Relaxed structures: Fm-3m Al(100) on P4/nbm BaAl2Te4(100)

15 cells of Al(100) on 2 of BaAl2Te4(100), with [011] along [010]; the film is strained by +1.2% and −4.5% in the plane and +2.0% along its normal. The learned potential PET-MAD placed the film on the substrate, for up to three pairs of terminations. DFT then relaxed up to 6 Å on each side of the interface, with the rest of the substrate held and the rest of the film rigid, and the same atoms of each slab alone.

The interface (Al110Ba10Te40), relaxed in r2SCAN+rVV10:
160
Lattice="0 8.5429 0 -13.4352 0 0 0 0 46.08" pbc="T T F"
Te -11.756 2.79 6.587
Te -5.039 2.79 6.587
Te -8.393 5.761 6.586
Te -1.676 5.761 6.586
Al -6.718 4.273 7.947
Al -0.001 4.273 7.947
Al -10.075 4.275 7.973
Al -3.358 4.275 7.973
Ba -6.72 0 8.195
Ba -0.002 0 8.195
Te -8.398 2.844 9.43
Te -1.681 2.844 9.43
Te -11.755 5.702 9.431
Te -5.037 5.702 9.431
Te -11.742 1.444 10.898
Te -5.024 1.444 10.898
Te -8.409 7.101 10.895
Te -1.692 7.101 10.895
Al -10.076 0 12.32
Al -6.718 0 12.32
Al -3.359 0 12.32
Al 0 0 12.32
Ba -6.718 4.271 12.32
Ba 0 4.271 12.32
Te -8.407 1.436 13.756
Te -1.69 1.436 13.756
Te -11.745 7.107 13.756
Te -5.028 7.107 13.756
Te -11.745 2.836 15.156
Te -5.028 2.836 15.156
Te -8.407 5.707 15.156
Te -1.69 5.707 15.156
Ba -6.718 0 16.592
Ba 0 0 16.592
Al -10.076 4.271 16.592
Al -6.718 4.271 16.592
Al -3.359 4.271 16.592
Al 0 4.271 16.592
Te -8.407 2.836 18.028
Te -1.69 2.836 18.028
Te -11.745 5.707 18.028
Te -5.028 5.707 18.028
Te -11.745 1.436 19.428
Te -5.028 1.436 19.428
Te -8.407 7.107 19.428
Te -1.69 7.107 19.428
Al -10.076 0 20.863
Al -6.718 0 20.863
Al -3.359 0 20.863
Al 0 0 20.863
Ba -6.718 4.271 20.863
Ba 0 4.271 20.863
Te -8.401 1.42 22.312
Te -1.682 1.417 22.313
Te -11.751 7.123 22.311
Te -5.034 7.123 22.312
Te -5.058 2.762 23.628
Te -8.378 5.785 23.639
Te -1.657 5.776 23.645
Te -11.774 2.766 23.652
Al -3.35 4.252 24.943
Al -10.085 4.29 24.959
Al -6.72 4.267 25.029
Al -13.432 4.273 25.058
Ba -6.717 0.006 25.223
Ba -13.426 8.536 25.226
Te -8.436 2.813 26.398
Te -1.733 2.797 26.405
Te -11.713 5.726 26.439
Te -4.988 5.734 26.376
Al -5.13 2.769 29.329
Al -7.798 2.861 29.294
Al -2.465 2.854 29.309
Al -10.477 5.649 29.341
Al -5.132 5.606 29.282
Al -13.221 5.653 29.348
Al -7.812 5.704 29.342
Al -13.197 8.511 29.28
Al -10.494 8.51 29.31
Al -7.804 8.528 29.294
Al -5.133 8.494 29.309
Al -2.455 8.523 29.313
Al -13.175 2.812 29.361
Al -10.51 2.804 29.375
Al -2.448 5.697 29.364
Al -1.1 1.39 31.347
Al -11.848 7.093 31.343
Al -11.848 1.382 31.371
Al -9.157 1.39 31.356
Al -6.476 1.392 31.359
Al -3.784 1.392 31.367
Al -11.847 4.244 31.37
Al -9.153 4.243 31.369
Al -6.47 4.238 31.367
Al -3.791 4.236 31.368
Al -1.105 4.24 31.371
Al -9.161 7.095 31.37
Al -6.471 7.087 31.356
Al -3.79 7.088 31.362
Al -1.098 7.098 31.37
Al -13.19 2.818 33.378
Al -10.505 2.817 33.38
Al -7.817 2.817 33.366
Al -5.13 2.821 33.386
Al -2.442 2.815 33.369
Al -13.191 5.664 33.374
Al -10.504 5.667 33.372
Al -7.817 5.659 33.385
Al -5.13 5.662 33.365
Al -2.442 5.661 33.384
Al -13.191 8.512 33.375
Al -10.503 8.511 33.377
Al -7.816 8.511 33.373
Al -5.129 8.512 33.371
Al -2.444 8.512 33.376
Al -11.847 1.393 35.396
Al -9.16 1.393 35.396
Al -6.473 1.393 35.396
Al -3.786 1.393 35.396
Al -1.099 1.393 35.396
Al -11.847 4.24 35.396
Al -9.16 4.24 35.396
Al -6.473 4.24 35.396
Al -3.786 4.24 35.396
Al -1.099 4.24 35.396
Al -11.847 7.088 35.396
Al -9.16 7.088 35.396
Al -6.473 7.088 35.396
Al -3.786 7.088 35.396
Al -1.099 7.088 35.396
Al -13.193 2.817 37.439
Al -10.506 2.817 37.439
Al -7.819 2.817 37.439
Al -5.132 2.817 37.439
Al -2.445 2.817 37.439
Al -13.193 5.665 37.439
Al -10.506 5.665 37.439
Al -7.819 5.665 37.439
Al -5.132 5.665 37.439
Al -2.445 5.665 37.439
Al -13.193 8.513 37.439
Al -10.506 8.513 37.439
Al -7.819 8.513 37.439
Al -5.132 8.513 37.439
Al -2.445 8.513 37.439
Al -11.85 1.391 39.493
Al -9.162 1.391 39.493
Al -6.475 1.391 39.493
Al -3.788 1.391 39.493
Al -1.101 1.391 39.493
Al -11.85 4.238 39.493
Al -9.162 4.238 39.493
Al -6.475 4.238 39.493
Al -3.788 4.238 39.493
Al -1.101 4.238 39.493
Al -11.85 7.086 39.493
Al -9.162 7.086 39.493
Al -6.475 7.086 39.493
Al -3.788 7.086 39.493
Al -1.101 7.086 39.493

The strained slab of Fm-3m Al(100) alone (Al90), relaxed in r2SCAN+rVV10:
90
Lattice="0 8.5429 0 -13.4352 0 0 0 0 24" pbc="T T F"
Al -13.188 2.815 6.963
Al -10.501 2.815 6.963
Al -7.814 2.815 6.963
Al -5.127 2.815 6.963
Al -2.44 2.815 6.963
Al -13.188 5.663 6.963
Al -10.501 5.663 6.963
Al -7.814 5.663 6.963
Al -5.127 5.663 6.963
Al -2.44 5.663 6.963
Al -13.188 8.51 6.963
Al -10.501 8.51 6.963
Al -7.814 8.51 6.963
Al -5.127 8.51 6.963
Al -2.44 8.51 6.963
Al -11.844 1.391 9.004
Al -9.157 1.391 9.004
Al -6.47 1.391 9.004
Al -3.783 1.391 9.004
Al -1.096 1.391 9.004
Al -11.844 4.239 9.004
Al -9.157 4.239 9.004
Al -6.47 4.239 9.004
Al -3.783 4.239 9.004
Al -1.096 4.239 9.004
Al -11.844 7.086 9.004
Al -9.157 7.086 9.004
Al -6.47 7.086 9.004
Al -3.783 7.086 9.004
Al -1.096 7.086 9.004
Al -13.188 2.815 11.005
Al -10.501 2.815 11.005
Al -7.814 2.815 11.005
Al -5.127 2.815 11.005
Al -2.439 2.815 11.005
Al -13.188 5.662 11.005
Al -10.501 5.662 11.005
Al -7.814 5.662 11.005
Al -5.127 5.662 11.005
Al -2.439 5.662 11.005
Al -13.188 8.51 11.005
Al -10.501 8.51 11.005
Al -7.814 8.51 11.005
Al -5.127 8.51 11.005
Al -2.439 8.51 11.005
Al -11.844 1.391 13.019
Al -9.157 1.391 13.019
Al -6.47 1.391 13.019
Al -3.783 1.391 13.019
Al -1.096 1.391 13.019
Al -11.844 4.239 13.019
Al -9.157 4.239 13.019
Al -6.47 4.239 13.019
Al -3.783 4.239 13.019
Al -1.096 4.239 13.019
Al -11.844 7.086 13.019
Al -9.157 7.086 13.019
Al -6.47 7.086 13.019
Al -3.783 7.086 13.019
Al -1.096 7.086 13.019
Al -13.19 2.816 15.062
Al -10.503 2.816 15.062
Al -7.816 2.816 15.062
Al -5.129 2.816 15.062
Al -2.442 2.816 15.062
Al -13.19 5.663 15.062
Al -10.503 5.663 15.062
Al -7.816 5.663 15.062
Al -5.129 5.663 15.062
Al -2.442 5.663 15.062
Al -13.19 8.511 15.062
Al -10.503 8.511 15.062
Al -7.816 8.511 15.062
Al -5.129 8.511 15.062
Al -2.442 8.511 15.062
Al -11.846 1.389 17.115
Al -9.159 1.389 17.115
Al -6.472 1.389 17.115
Al -3.785 1.389 17.115
Al -1.098 1.389 17.115
Al -11.846 4.237 17.115
Al -9.159 4.237 17.115
Al -6.472 4.237 17.115
Al -3.785 4.237 17.115
Al -1.098 4.237 17.115
Al -11.846 7.084 17.115
Al -9.159 7.084 17.115
Al -6.472 7.084 17.115
Al -3.785 7.084 17.115
Al -1.098 7.084 17.115
